Relaxed structures from a DFT study of interstitial O in amorphous In-Ga-Zn oxide (In:Ga:Zn = 5:1:6)

They can include metastable forms and reference structures, such as a clean host or a free molecule. Learned potentials proposed many of the starting structures, and made any amorphous part.

A periodic cell (Ga6In30O91Zn36), relaxed in r2SCAN:
163
Lattice="12.6607 0 0 0 12.6607 0 0 0 12.6607" pbc="T T T"
O 7.762 0.225 0.091
Zn 0.458 7.093 0.079
O 10.037 3.709 0.198
O 1.302 0.147 0.277
Zn 2.284 2.162 0.305
O 5.688 6.963 0.271
O 11.27 7.965 0.489
O 2.499 11.952 0.475
O 2.771 4.144 0.605
In 3.809 5.98 0.58
Zn 5.418 2.349 0.69
O 6.877 3.58 0.683
In 2.632 9.746 0.696
O 6.903 9.467 0.789
In 6.228 11.466 0.793
In 11.893 0.101 1.33
In 6.89 5.606 1.295
O 3.289 7.81 1.45
O 8.647 6.914 1.57
Zn 5.187 8.519 1.605
O 4.474 10.409 1.595
O 11.816 10.547 1.569
Zn 9.762 10.67 1.623
O 12 2.267 1.673
Zn 8.237 0.776 1.887
Ga 10.358 3.129 1.939
O 0.646 6.647 1.987
O 2.391 1.825 2.246
O 4.828 5.152 2.27
Zn 7.734 8.469 2.33
O 9.999 12.534 2.286
Zn 11.667 7.786 2.447
Zn 2.448 12.542 2.436
O 8.857 2.399 2.643
O 5.356 2.452 2.598
Zn 0.112 4.955 2.621
O 6.554 12.531 2.634
O 2.068 9.981 2.667
In 3.439 3.596 2.852
O 10.901 4.599 2.946
O 0.494 12.521 3.008
Zn 7.198 3.243 3.146
O 8.653 9.977 3.11
Zn 9.463 5.905 3.224
In 2.153 7.777 3.247
O 6.024 7.751 3.187
O 7.587 5.151 3.252
In 0.216 10.445 3.445
In 0.541 1.994 3.491
O 1.411 3.956 3.637
Zn 4.086 10.39 3.593
Zn 4.893 6.274 3.867
O 10.44 7.47 3.952
O 0.249 8.352 3.996
Zn 7.393 11.303 3.954
O 3.584 12.268 3.989
In 5.161 1.017 4.086
O 2.964 5.993 4.102
In 10.369 0.127 4.397
O 11.269 2.007 4.478
O 11.056 10.731 4.515
O 3.661 8.695 4.595
O 5.823 10.513 4.742
O 8.391 0.033 4.898
O 3.906 2.714 4.876
O 6.894 2.616 5.018
Zn 7.642 6.058 5.036
Zn 5.872 8.599 4.987
In 9.521 9.2 4.969
Zn 10.66 3.795 5.054
Ga 1.702 5.23 5.204
O 7.793 7.983 5.332
O 1.058 1.175 5.356
O 12.454 5.036 5.438
O 9.341 5.185 5.435
O 1.252 10.638 5.479
Zn 2.316 12.324 5.482
In 11.96 7.076 5.558
Zn 5.394 3.67 5.69
O 5.748 5.625 5.667
Ga 7.567 1.227 6.008
O 5.828 0.447 6.127
Zn 2.34 2.318 6.237
O 1.389 7.075 6.24
In 2.453 9.012 6.263
In 12.06 10.692 6.44
O 11.17 8.766 6.536
Zn 5.454 11.206 6.516
Zn 12.105 1.425 6.577
O 8.653 10.321 6.638
O 10.968 12.473 6.58
O 2.145 4.195 6.655
O 10.875 3.036 6.984
O 3.073 0.685 7.091
O 5.585 8.248 7.059
O 3.614 10.647 7.093
Zn 7.547 8.836 7.235
Zn 9.435 5.479 7.311
Ga 5.356 6.457 7.289
Zn 4.849 1.325 7.598
In 12.593 4.174 7.586
O 8.368 1.173 7.663
O 5.289 3.292 7.652
O 11.279 6.046 7.743
O 0.696 2.226 7.909
In 9.228 11.876 7.902
O 8.695 7.398 8.032
O 3.776 6.1 8.147
Zn 3.394 4.212 8.159
Zn 1.758 6.756 8.196
O 6.152 10.639 8.274
O 0.47 10.97 8.279
O 2.541 8.526 8.371
O 8.461 4.24 8.521
In 10.72 8.063 8.519
In 2.492 11.889 8.469
In 9.8 2.528 8.717
Ga 6.653 3.931 8.77
In 4.497 9.39 8.769
O 6.255 5.791 8.855
O 1.117 5.168 9.102
O 10.334 10.041 9.122
O 10.671 0.129 9.356
O 4.87 0.672 9.411
O 0.007 7.85 9.419
Ga 11.685 11.278 9.435
Zn 1.573 2.136 9.558
O 3.165 3.312 9.824
O 11.336 3.735 9.754
In 8.005 6.6 9.824
O 8.289 11.652 9.933
In 6.288 11.947 9.888
In 11.935 5.81 9.999
Zn 4.548 6.511 9.991
In 1.359 9.298 10.055
O 3.102 10.554 10.055
O 2.028 0.352 10.169
O 5.433 8.194 10.175
O 10.187 6.838 10.345
O 6.429 3.196 10.409
Zn 4.704 2.325 10.521
O 9.256 2.089 10.704
Zn 9.031 9.95 10.686
O 12.612 10.796 10.947
O 8.188 8.323 11.12
Zn 0.445 0.079 11.196
In 1.943 4.532 11.181
O 3.224 6.154 11.251
Zn 3.61 12.375 11.331
In 9.434 0.102 11.4
O 0.958 2.618 11.469
O 5.298 11.417 11.606
In 11.535 2.9 11.685
In 8.144 3.5 11.723
O 8.062 5.602 11.68
Zn 6.362 8.505 11.817
O 0.134 5.428 11.865
O 11.431 0.727 12.016
O 1.274 8.782 12.139
O 4.111 1.57 12.237
O 9.9 10.747 12.264
In 9.529 7.089 12.351
Zn 11.775 9.789 12.435

A periodic cell (Ga6In30O91Zn36), relaxed in HSE06:
163
Lattice="12.6607 0 0 0 12.6607 0 0 0 12.6607" pbc="T T T"
O 7.793 0.177 0.091
Zn 0.47 7.115 0.077
O 10.049 3.641 0.183
O 1.309 0.125 0.281
Zn 2.269 2.172 0.315
O 5.695 6.923 0.291
O 11.263 7.968 0.471
O 2.484 11.958 0.468
O 2.741 4.153 0.641
In 3.807 5.965 0.603
Zn 5.412 2.368 0.711
O 6.873 3.597 0.659
In 2.649 9.747 0.705
O 6.89 9.445 0.78
In 6.236 11.441 0.79
In 11.892 0.101 1.341
In 6.888 5.588 1.321
O 3.292 7.798 1.458
O 8.645 6.898 1.552
Zn 5.189 8.499 1.611
O 4.478 10.391 1.596
O 11.813 10.555 1.568
Zn 9.762 10.682 1.624
O 12.003 2.238 1.708
Zn 8.241 0.76 1.883
Ga 10.367 3.111 1.933
O 0.639 6.652 1.986
O 2.389 1.821 2.256
O 4.809 5.13 2.29
Zn 7.734 8.456 2.322
O 10.01 12.533 2.305
Zn 11.668 7.786 2.428
Zn 2.447 12.536 2.436
O 5.373 2.444 2.618
O 8.855 2.395 2.62
Zn 0.131 4.943 2.6
O 6.548 12.517 2.618
O 2.059 9.985 2.655
In 3.432 3.577 2.862
O 10.911 4.586 2.925
O 0.497 12.516 3.005
O 8.651 9.968 3.108
Zn 7.222 3.235 3.188
Zn 9.478 5.894 3.23
O 6.019 7.742 3.202
In 2.15 7.793 3.24
O 7.592 5.15 3.252
In 0.215 10.454 3.44
In 0.541 1.98 3.504
O 1.408 3.942 3.646
Zn 4.095 10.391 3.597
Zn 4.864 6.274 3.875
O 10.448 7.479 3.942
Zn 7.389 11.306 3.946
O 0.252 8.37 3.969
O 3.589 12.272 3.992
In 5.148 1.019 4.091
O 2.931 6.017 4.103
In 10.362 0.122 4.41
O 11.273 1.988 4.507
O 11.058 10.734 4.514
O 3.644 8.703 4.596
O 5.826 10.518 4.752
O 8.386 0.041 4.894
O 3.915 2.719 4.874
Zn 10.669 3.797 5.048
Zn 7.626 6.058 5.033
Zn 5.889 8.609 4.993
In 9.531 9.205 4.961
O 6.918 2.643 5.056
Ga 1.694 5.231 5.2
O 7.817 7.987 5.322
O 1.064 1.168 5.356
O 12.452 5.072 5.43
O 9.335 5.184 5.41
In 11.987 7.11 5.515
O 1.236 10.635 5.475
Zn 2.324 12.316 5.495
Zn 5.397 3.673 5.712
O 5.737 5.643 5.68
Ga 7.566 1.227 6.01
O 5.819 0.472 6.119
Zn 2.336 2.319 6.232
O 1.38 7.107 6.236
In 2.448 9.025 6.258
In 12.055 10.692 6.433
O 11.184 8.761 6.525
Zn 5.434 11.224 6.516
Zn 12.096 1.432 6.576
O 2.137 4.198 6.644
O 10.969 12.464 6.583
O 8.677 10.318 6.652
O 10.866 3.064 6.993
O 3.063 0.696 7.118
O 5.618 8.263 7.069
O 3.582 10.671 7.07
Zn 7.595 8.799 7.218
Zn 9.466 5.479 7.28
Ga 5.355 6.479 7.304
Zn 4.842 1.337 7.617
In 12.594 4.185 7.574
O 8.392 1.17 7.651
O 5.278 3.316 7.669
O 11.297 6.027 7.765
O 0.675 2.247 7.906
In 9.234 11.879 7.91
O 8.741 7.374 8.023
Zn 3.347 4.257 8.181
O 3.777 6.127 8.156
Zn 1.708 6.796 8.2
O 6.097 10.69 8.288
O 0.455 10.97 8.266
O 2.553 8.549 8.359
O 8.444 4.269 8.512
In 10.763 8.042 8.506
In 2.462 11.887 8.466
In 9.766 2.569 8.706
Ga 6.632 3.968 8.779
In 4.486 9.419 8.762
O 6.268 5.831 8.864
O 1.116 5.16 9.089
O 10.338 9.988 9.13
O 10.668 0.067 9.376
O 4.905 0.711 9.433
O 0.057 7.839 9.392
Ga 11.678 11.222 9.433
Zn 1.564 2.144 9.556
O 3.146 3.323 9.832
O 11.307 3.735 9.765
In 8.083 6.543 9.797
O 8.273 11.634 9.922
In 6.28 11.956 9.906
In 11.945 5.79 10
Zn 4.53 6.542 9.997
O 3.09 10.578 10.03
In 1.386 9.292 10.063
O 2.007 0.358 10.158
O 5.335 8.248 10.217
O 10.234 6.862 10.348
O 6.436 3.23 10.413
Zn 4.706 2.361 10.524
O 9.241 2.068 10.678
Zn 9.016 9.925 10.671
O 12.617 10.762 10.939
O 8.178 8.281 11.089
Zn 0.445 0.036 11.207
In 1.938 4.527 11.2
O 3.256 6.099 11.28
Zn 3.608 12.422 11.327
In 9.435 0.077 11.378
O 0.936 2.63 11.474
In 11.514 2.847 11.647
O 8.134 5.575 11.643
O 5.293 11.471 11.623
In 8.153 3.487 11.721
O 0.159 5.461 11.847
Zn 6.367 8.447 11.81
O 11.424 0.701 12.025
O 1.338 8.778 12.128
O 4.102 1.612 12.242
In 9.526 7.091 12.34
O 9.886 10.726 12.252
Zn 11.74 9.798 12.433

A periodic cell (Ga6In30O91Zn36, charge -1, net moment 1 μB), relaxed in r2SCAN:
163
Lattice="12.6607 0 0 0 12.6607 0 0 0 12.6607" pbc="T T T"
O 7.747 0.206 0.103
Zn 0.463 7.105 0.072
O 10.018 3.695 0.182
Zn 2.263 2.136 0.341
O 5.709 6.936 0.265
O 1.164 0.407 0.442
O 2.846 11.739 0.446
O 11.265 7.974 0.483
O 2.742 4.127 0.626
In 3.827 5.932 0.567
Zn 5.412 2.352 0.743
O 6.852 3.597 0.654
O 6.991 9.445 0.747
In 2.701 9.687 0.685
In 6.227 11.414 0.793
In 11.874 0.145 1.337
In 6.899 5.586 1.325
O 3.295 7.746 1.444
O 8.65 6.905 1.564
Zn 5.229 8.423 1.605
O 11.797 10.554 1.575
Zn 9.752 10.68 1.615
O 11.991 2.318 1.702
O 4.594 10.26 1.675
Zn 8.205 0.783 1.89
Ga 10.338 3.149 1.933
O 0.628 6.633 1.98
Zn 2.358 12.526 2.204
O 2.452 1.838 2.333
O 4.835 5.146 2.281
Zn 7.755 8.474 2.321
O 9.978 12.545 2.281
Zn 11.665 7.788 2.438
O 8.841 2.406 2.632
Zn 0.103 4.922 2.577
O 2.054 9.907 2.643
O 6.515 12.524 2.62
O 5.42 2.473 2.663
In 3.434 3.625 2.892
O 10.886 4.617 2.94
O 8.639 9.995 3.115
O 0.446 12.516 3.061
Zn 9.464 5.924 3.234
In 2.142 7.749 3.233
O 6.064 7.713 3.204
Zn 7.228 3.24 3.262
O 7.603 5.153 3.273
In 0.219 10.434 3.432
In 0.555 1.984 3.5
O 1.385 3.964 3.65
Zn 4.054 10.366 3.586
Zn 4.888 6.276 3.885
O 10.429 7.497 3.94
O 3.478 12.23 3.885
In 5.034 0.954 4.013
O 0.243 8.334 3.998
Zn 7.373 11.322 3.952
O 2.961 5.963 4.099
In 10.378 0.123 4.385
O 11.266 2.011 4.491
O 11.056 10.723 4.516
O 3.666 8.66 4.595
O 5.807 10.527 4.748
O 8.385 0.063 4.868
O 3.919 2.711 4.893
Zn 5.877 8.613 4.98
In 9.517 9.214 4.968
Zn 10.658 3.8 5.052
Zn 7.645 6.063 5.054
O 7.07 2.801 5.179
Ga 1.681 5.23 5.212
O 7.793 7.995 5.343
O 1.046 1.189 5.377
O 9.38 5.238 5.431
Zn 2.274 12.326 5.422
O 12.434 5.031 5.459
O 1.245 10.62 5.474
In 11.942 7.072 5.551
Zn 5.414 3.656 5.694
O 5.745 5.634 5.667
O 5.81 0.497 6.037
Ga 7.57 1.256 5.989
O 1.382 7.064 6.231
Zn 2.332 2.316 6.264
In 2.457 9.008 6.255
In 12.061 10.695 6.446
O 11.174 8.767 6.538
Zn 5.439 11.245 6.506
Zn 12.088 1.433 6.575
O 8.658 10.329 6.638
O 10.963 12.474 6.565
O 2.134 4.192 6.657
O 10.855 3.041 6.988
O 3.082 0.668 7.055
O 5.584 8.255 7.063
O 3.615 10.649 7.083
Zn 7.545 8.847 7.236
Zn 9.446 5.473 7.315
Ga 5.343 6.464 7.283
Zn 4.849 1.34 7.561
In 12.579 4.169 7.598
O 8.341 1.152 7.663
O 5.264 3.307 7.656
O 11.279 6.049 7.76
O 0.687 2.22 7.915
In 9.235 11.878 7.903
O 8.708 7.414 8.025
O 3.766 6.104 8.143
Zn 3.374 4.216 8.171
Zn 1.733 6.768 8.198
O 6.155 10.661 8.248
O 0.473 11.004 8.282
O 2.538 8.528 8.355
O 8.45 4.251 8.52
In 10.733 8.082 8.524
In 2.506 11.911 8.473
In 9.777 2.511 8.711
Ga 6.637 3.938 8.76
O 6.253 5.805 8.845
In 4.499 9.402 8.753
O 1.111 5.169 9.1
O 10.373 10.072 9.126
O 10.661 0.164 9.325
O 4.889 0.689 9.371
O 0.026 7.855 9.402
Ga 11.707 11.342 9.455
Zn 1.544 2.114 9.579
O 11.303 3.742 9.748
O 3.15 3.296 9.821
In 8.027 6.584 9.801
O 8.295 11.647 9.928
In 6.295 11.963 9.869
In 11.932 5.809 10.003
Zn 4.551 6.513 9.979
O 3.113 10.553 10.027
In 1.365 9.312 10.053
O 2.041 0.346 10.195
O 5.402 8.208 10.184
O 10.204 6.864 10.343
O 6.404 3.214 10.399
Zn 4.688 2.311 10.527
O 9.201 2.082 10.682
Zn 9.044 9.95 10.675
O 12.626 10.819 10.962
O 8.186 8.32 11.076
In 1.933 4.52 11.184
O 3.249 6.112 11.245
Zn 0.539 0.042 11.357
In 9.406 0.102 11.41
O 0.928 2.651 11.439
Zn 3.608 12.336 11.394
O 5.343 11.387 11.581
In 11.508 2.867 11.663
In 8.123 3.508 11.707
O 8.082 5.607 11.655
Zn 6.371 8.507 11.801
O 0.135 5.444 11.864
O 11.363 0.727 12.002
O 1.292 8.762 12.123
O 4.127 1.593 12.26
In 9.518 7.111 12.342
O 9.898 10.736 12.257
Zn 11.78 9.803 12.444

A periodic cell (Ga6In30O91Zn36, charge -1, net moment 1 μB), relaxed in HSE06:
163
Lattice="12.6607 0 0 0 12.6607 0 0 0 12.6607" pbc="T T T"
O 7.78 0.162 0.102
Zn 0.475 7.127 0.072
O 10.034 3.632 0.168
Zn 2.248 2.144 0.348
O 5.71 6.899 0.287
O 1.161 0.398 0.435
O 2.804 11.754 0.435
O 11.259 7.975 0.467
O 6.854 3.612 0.638
In 3.818 5.923 0.594
O 2.712 4.139 0.658
O 6.965 9.422 0.744
In 2.712 9.699 0.694
Zn 5.41 2.37 0.756
In 6.236 11.394 0.789
In 11.879 0.144 1.345
In 6.894 5.573 1.349
O 8.648 6.889 1.548
O 3.298 7.742 1.454
Zn 5.225 8.416 1.616
O 11.797 10.562 1.573
Zn 9.756 10.695 1.618
O 11.993 2.288 1.738
O 4.586 10.259 1.666
Zn 8.215 0.766 1.885
Ga 10.349 3.132 1.926
O 0.622 6.641 1.98
Zn 2.363 12.525 2.22
O 2.443 1.836 2.34
O 4.813 5.123 2.302
Zn 7.755 8.461 2.314
O 9.994 12.546 2.301
Zn 11.664 7.789 2.422
O 8.841 2.403 2.61
Zn 0.122 4.916 2.565
O 2.045 9.915 2.633
O 6.515 12.509 2.604
O 5.43 2.458 2.673
In 3.424 3.605 2.901
O 10.896 4.605 2.919
O 8.639 9.984 3.112
O 0.454 12.512 3.056
Zn 9.477 5.911 3.238
O 6.057 7.705 3.219
In 2.138 7.769 3.227
Zn 7.248 3.231 3.283
O 7.605 5.151 3.27
In 0.218 10.445 3.427
In 0.554 1.972 3.512
Zn 4.066 10.371 3.585
O 1.385 3.953 3.661
Zn 4.858 6.276 3.892
O 10.436 7.504 3.933
Zn 7.372 11.322 3.945
O 3.494 12.238 3.897
In 5.037 0.96 4.021
O 0.244 8.354 3.972
O 2.927 5.993 4.101
In 10.371 0.12 4.399
O 11.269 1.994 4.518
O 11.057 10.726 4.516
O 3.651 8.673 4.596
O 5.813 10.53 4.756
O 8.383 0.066 4.869
O 3.927 2.716 4.889
Zn 10.666 3.803 5.048
Zn 7.629 6.064 5.046
Zn 5.891 8.621 4.986
In 9.526 9.219 4.96
O 7.072 2.8 5.193
Ga 1.673 5.234 5.209
O 7.815 7.999 5.332
O 1.053 1.182 5.376
O 9.368 5.231 5.409
Zn 2.284 12.319 5.435
O 12.432 5.069 5.451
In 11.969 7.108 5.511
O 1.231 10.618 5.472
Zn 5.419 3.66 5.712
O 5.734 5.65 5.679
O 5.805 0.513 6.039
Ga 7.569 1.252 5.992
O 1.373 7.094 6.227
Zn 2.328 2.317 6.257
In 2.453 9.02 6.251
In 12.056 10.694 6.439
O 11.186 8.762 6.529
Zn 5.421 11.257 6.506
Zn 12.08 1.438 6.575
O 2.127 4.197 6.648
O 10.966 12.465 6.569
O 8.681 10.325 6.653
O 10.849 3.067 6.997
O 3.073 0.678 7.084
O 5.615 8.267 7.072
O 3.587 10.667 7.064
Zn 7.59 8.812 7.22
Zn 9.473 5.479 7.285
Ga 5.346 6.483 7.297
O 8.368 1.152 7.65
Zn 4.843 1.351 7.581
In 12.58 4.18 7.588
O 5.258 3.329 7.669
O 11.294 6.032 7.782
O 0.67 2.241 7.912
In 9.241 11.881 7.91
O 8.749 7.391 8.02
Zn 3.337 4.254 8.188
O 3.772 6.126 8.151
Zn 1.693 6.8 8.198
O 2.552 8.545 8.343
O 6.104 10.703 8.263
O 0.458 11 8.27
O 8.434 4.277 8.507
In 10.772 8.061 8.514
In 2.474 11.904 8.468
In 9.743 2.554 8.699
In 4.49 9.425 8.748
Ga 6.619 3.973 8.77
O 6.268 5.84 8.853
O 1.108 5.163 9.088
O 10.372 10.018 9.136
O 10.658 0.102 9.345
O 4.93 0.73 9.393
O 0.067 7.847 9.382
Ga 11.699 11.283 9.454
Zn 1.539 2.122 9.576
O 3.134 3.306 9.826
O 11.277 3.741 9.756
In 8.094 6.537 9.78
O 8.277 11.631 9.917
In 6.285 11.97 9.885
In 11.939 5.79 10.004
Zn 4.536 6.539 9.987
O 3.101 10.57 10.002
In 1.392 9.301 10.062
O 2.021 0.348 10.181
O 5.319 8.252 10.219
O 10.244 6.885 10.347
O 6.414 3.25 10.406
Zn 4.693 2.347 10.529
O 9.19 2.065 10.659
Zn 9.025 9.927 10.662
O 12.63 10.782 10.956
O 8.177 8.281 11.055
In 1.928 4.516 11.2
O 3.284 6.054 11.272
Zn 0.54 -0.001 11.357
In 9.408 0.081 11.386
O 0.906 2.664 11.439
Zn 3.605 12.386 11.4
In 11.488 2.816 11.623
O 8.149 5.58 11.623
O 5.335 11.444 11.6
In 8.134 3.496 11.708
O 0.162 5.478 11.844
Zn 6.374 8.447 11.798
O 11.354 0.701 12.009
O 1.365 8.75 12.108
O 9.881 10.715 12.248
O 4.117 1.633 12.263
In 9.518 7.107 12.332
Zn 11.736 9.813 12.439

A periodic cell (Ga6In30O91Zn36, charge -1, net moment 1 μB), relaxed in r2SCAN:
163
Lattice="12.6607 0 0 0 12.6607 0 0 0 12.6607" pbc="T T T"
O 10.075 3.724 0.135
O 7.826 0.207 0.215
Zn 0.306 6.929 0.181
O 2.159 11.983 0.242
Zn 2.465 2.215 0.254
O 5.678 6.985 0.286
In 3.787 6.029 0.538
In 2.579 9.81 0.508
O 2.822 4.172 0.583
O 11.158 7.898 0.595
Zn 5.56 2.379 0.705
O 6.974 3.65 0.683
In 6.243 11.491 0.847
O 6.88 9.487 0.854
In 11.707 0.114 1.375
In 6.809 5.62 1.401
O 3.228 7.847 1.368
O 8.577 6.872 1.594
Zn 5.107 8.571 1.616
O 4.434 10.458 1.554
O 11.697 10.572 1.587
Zn 9.666 10.669 1.614
O 11.931 2.255 1.72
Ga 10.316 3.189 1.888
Zn 8.206 0.825 1.998
O 2.401 1.79 2.139
O 0.576 6.536 2.063
Zn 2.391 12.456 2.135
O 4.772 5.196 2.27
Zn 7.694 8.45 2.348
O 9.912 12.518 2.393
Zn 11.58 7.719 2.501
O 1.961 9.983 2.507
O 5.405 2.506 2.616
O 8.871 2.453 2.698
O 6.514 12.56 2.677
In 3.425 3.602 2.801
O 0.473 12.524 2.891
O 10.8 4.582 3.004
Zn 0.048 4.971 2.998
In 2.074 7.801 3.147
O 8.599 9.968 3.133
O 5.974 7.784 3.186
Zn 7.234 3.286 3.272
Zn 9.374 5.906 3.306
O 7.493 5.209 3.367
In 0.156 10.423 3.403
In 0.603 1.919 3.482
Zn 4.039 10.416 3.492
O 1.473 3.84 3.706
O 3.494 12.294 3.785
Zn 4.822 6.322 3.868
In 5.097 0.979 4.007
O 10.339 7.484 4.012
O 0.175 8.327 3.958
Zn 7.378 11.314 3.991
O 2.896 6.028 4.115
O 3.575 8.741 4.445
In 10.346 0.116 4.489
O 11.037 10.738 4.535
O 11.397 1.955 4.637
O 5.764 10.55 4.702
O 8.336 0.135 4.819
O 3.95 2.722 4.837
Zn 10.656 3.784 5.005
Zn 5.793 8.64 4.985
In 9.48 9.207 4.985
O 7.001 2.751 5.146
O 12.465 5.18 5.15
Zn 7.615 6.118 5.188
Ga 1.707 5.279 5.29
Zn 2.3 12.096 5.323
O 1.214 1.039 5.378
O 9.307 5.195 5.449
O 1.147 10.486 5.404
O 7.665 8.063 5.493
O 5.656 5.676 5.625
In 11.96 7.129 5.594
Zn 5.421 3.704 5.674
Ga 7.548 1.254 6.022
O 5.772 0.506 6.078
Zn 2.5 2.268 6.111
In 2.572 9.011 6.241
O 1.416 7.092 6.309
Zn 12.205 1.382 6.547
O 8.715 10.484 6.521
In 12.042 10.679 6.472
Zn 5.38 11.25 6.471
O 11.136 8.775 6.563
O 10.995 12.49 6.614
O 1.997 4.101 6.694
O 3.411 11.04 6.664
O 5.005 8.27 6.892
O 10.811 3.23 7.017
Ga 5.163 6.482 7.215
Zn 9.637 5.058 7.317
Zn 7.553 9.117 7.291
O 3.055 1.186 7.642
O 8.445 1.151 7.612
Zn 4.954 1.428 7.645
O 5.255 3.435 7.626
O 11.292 6.031 7.743
In 12.616 4.05 7.768
In 9.258 11.881 7.952
O 0.419 2.058 8.129
O 6.234 10.439 8.07
Zn 3.351 4.177 8.168
O 3.666 6.095 8.221
O 8.63 7.789 8.183
Zn 1.702 6.864 8.273
O 0.487 11.119 8.265
O 2.531 8.782 8.396
In 2.477 11.958 8.358
O 8.469 4.116 8.542
In 10.7 8.088 8.539
O 6.276 5.88 8.636
Ga 6.648 4.017 8.738
In 9.842 2.402 8.783
In 4.565 9.226 8.847
O 10.466 10.151 9.1
O 1.106 5.163 9.162
O 0.082 7.795 9.318
O 10.622 0.216 9.409
O 5.62 1.035 9.357
Zn 1.8 1.938 9.436
O 4.03 11.13 9.496
Ga 11.774 11.455 9.491
O 11.31 3.704 9.828
In 7.825 6.861 9.801
In 6.175 11.805 9.786
O 3.2 3.271 9.851
O 8.236 11.598 9.909
In 11.887 5.797 10.027
Zn 4.644 6.374 10.007
O 5.697 8.028 10.125
In 1.28 9.221 10.198
O 2.104 0.193 10.251
O 10.247 6.968 10.363
Zn 4.836 2.353 10.536
O 6.302 3.636 10.481
Zn 9.122 9.979 10.644
O 9.1 2.051 10.722
O 12.651 10.816 10.97
In 1.962 4.484 11.144
O 3.131 9.669 11.078
O 3.233 6.14 11.198
O 8.224 8.437 11.227
In 9.378 0.104 11.412
O 1.086 2.503 11.527
O 8.07 5.709 11.54
Zn 3.637 12.309 11.491
In 8.155 3.632 11.635
Zn 0.752 12.594 11.611
O 5.391 11.519 11.669
In 11.697 2.899 11.769
O 0.106 5.288 11.869
Zn 6.384 8.533 11.891
O 11.568 0.683 12.036
O 4.251 1.585 12.253
O 0.927 8.684 12.279
O 9.923 10.786 12.262
In 9.47 7.089 12.358
Zn 11.788 9.73 12.501

A periodic cell (Ga6In30O91Zn36, charge -1, net moment 1 μB), relaxed in HSE06:
163
Lattice="12.6607 0 0 0 12.6607 0 0 0 12.6607" pbc="T T T"
O 10.107 3.697 0.123
O 7.873 0.124 0.223
Zn 0.301 6.962 0.192
Zn 2.423 2.266 0.263
O 5.671 6.943 0.294
O 2.165 11.96 0.25
In 2.576 9.813 0.536
O 2.783 4.202 0.614
In 3.775 6.024 0.56
O 11.139 7.907 0.596
Zn 5.534 2.432 0.724
O 6.959 3.687 0.652
O 6.843 9.462 0.852
In 6.244 11.464 0.853
In 11.709 0.121 1.39
In 6.791 5.613 1.44
O 3.221 7.839 1.384
O 8.559 6.86 1.57
Zn 5.096 8.558 1.624
O 4.426 10.446 1.569
O 11.71 10.589 1.582
Zn 9.678 10.681 1.602
O 11.934 2.228 1.752
Ga 10.335 3.177 1.876
Zn 8.212 0.799 1.992
O 2.395 1.799 2.144
O 0.575 6.561 2.073
Zn 2.388 12.47 2.141
O 4.752 5.176 2.289
Zn 7.687 8.438 2.346
O 9.927 12.517 2.408
Zn 11.587 7.735 2.494
O 1.965 9.973 2.533
O 5.417 2.505 2.638
O 8.86 2.452 2.635
O 6.501 12.551 2.664
In 3.412 3.591 2.823
O 0.48 12.525 2.892
O 10.809 4.573 2.981
Zn 0.059 4.978 2.982
O 8.596 9.966 3.113
In 2.075 7.81 3.165
O 5.952 7.761 3.189
Zn 7.265 3.274 3.31
Zn 9.395 5.902 3.289
O 7.512 5.2 3.367
In 0.153 10.438 3.398
In 0.591 1.917 3.492
Zn 4.028 10.411 3.515
O 1.466 3.833 3.714
O 3.492 12.298 3.796
Zn 4.801 6.302 3.89
In 5.084 0.974 3.996
O 10.347 7.495 3.996
O 0.182 8.355 3.957
Zn 7.374 11.312 3.982
O 2.87 6.043 4.129
In 10.336 0.112 4.498
O 3.561 8.743 4.515
O 11.03 10.743 4.531
O 11.381 1.941 4.634
O 5.764 10.545 4.707
O 8.332 0.138 4.811
O 3.952 2.721 4.841
Zn 10.682 3.792 5
Zn 5.821 8.636 4.974
In 9.478 9.213 4.972
O 12.457 5.215 5.117
O 7.043 2.771 5.186
Zn 7.631 6.106 5.176
Ga 1.683 5.287 5.294
Zn 2.293 12.128 5.341
O 1.201 1.065 5.377
O 9.332 5.196 5.441
O 7.713 8.05 5.421
O 1.113 10.528 5.401
O 5.669 5.665 5.633
In 11.954 7.152 5.559
Zn 5.433 3.685 5.688
Ga 7.548 1.244 6.023
O 5.763 0.527 6.053
Zn 2.484 2.288 6.122
In 2.465 9.064 6.232
O 1.385 7.12 6.297
O 8.691 10.457 6.522
In 12.015 10.688 6.468
Zn 5.36 11.27 6.461
Zn 12.191 1.379 6.555
O 11.141 8.776 6.552
O 10.972 12.482 6.615
O 1.978 4.12 6.701
O 3.389 11.043 6.677
O 10.834 3.21 7.021
O 5.299 8.258 6.966
Ga 5.239 6.464 7.239
Zn 9.656 5.033 7.308
Zn 7.489 9.077 7.253
O 8.439 1.113 7.614
O 3.041 1.161 7.627
Zn 4.935 1.432 7.64
O 5.252 3.435 7.641
In 12.603 4.03 7.827
O 11.284 6.026 7.771
In 9.229 11.844 7.958
O 0.424 2.053 8.137
O 6.215 10.517 8.081
Zn 3.344 4.217 8.171
O 3.699 6.13 8.195
Zn 1.694 6.876 8.245
O 8.62 7.799 8.186
O 0.489 11.151 8.232
O 2.566 8.78 8.358
In 2.497 11.949 8.396
O 8.469 4.052 8.486
In 10.694 8.089 8.518
Ga 6.663 3.987 8.747
O 6.298 5.841 8.675
In 9.822 2.378 8.765
In 4.595 9.237 8.798
O 10.459 10.148 9.073
O 1.107 5.182 9.154
O 0.104 7.822 9.286
O 10.608 0.19 9.406
O 5.545 1.004 9.362
Zn 1.808 1.948 9.443
Ga 11.774 11.439 9.46
O 3.975 11.056 9.567
O 11.307 3.723 9.8
In 7.82 6.88 9.792
In 6.144 11.806 9.806
O 3.187 3.302 9.851
O 8.212 11.591 9.917
In 11.888 5.829 10.018
Zn 4.62 6.408 10.005
O 5.694 8.035 10.107
In 1.298 9.198 10.207
O 2.112 0.216 10.266
O 10.296 7.044 10.371
Zn 4.823 2.369 10.529
O 6.362 3.559 10.477
Zn 9.115 9.967 10.633
O 9.182 2.053 10.75
O 0.01 10.797 10.922
In 1.938 4.51 11.145
O 3.159 9.578 11.095
O 3.247 6.119 11.22
O 8.213 8.426 11.23
In 9.381 0.076 11.397
O 1.052 2.554 11.524
O 8.152 5.689 11.465
Zn 3.639 12.387 11.53
In 8.18 3.627 11.643
Zn 0.758 12.544 11.607
In 11.647 2.837 11.692
O 5.384 11.598 11.697
O 0.12 5.362 11.836
Zn 6.377 8.48 11.895
O 11.591 0.655 12.046
O 9.946 10.768 12.236
O 4.222 1.651 12.265
In 9.471 7.092 12.345
O 0.939 8.715 12.287
Zn 11.789 9.734 12.493
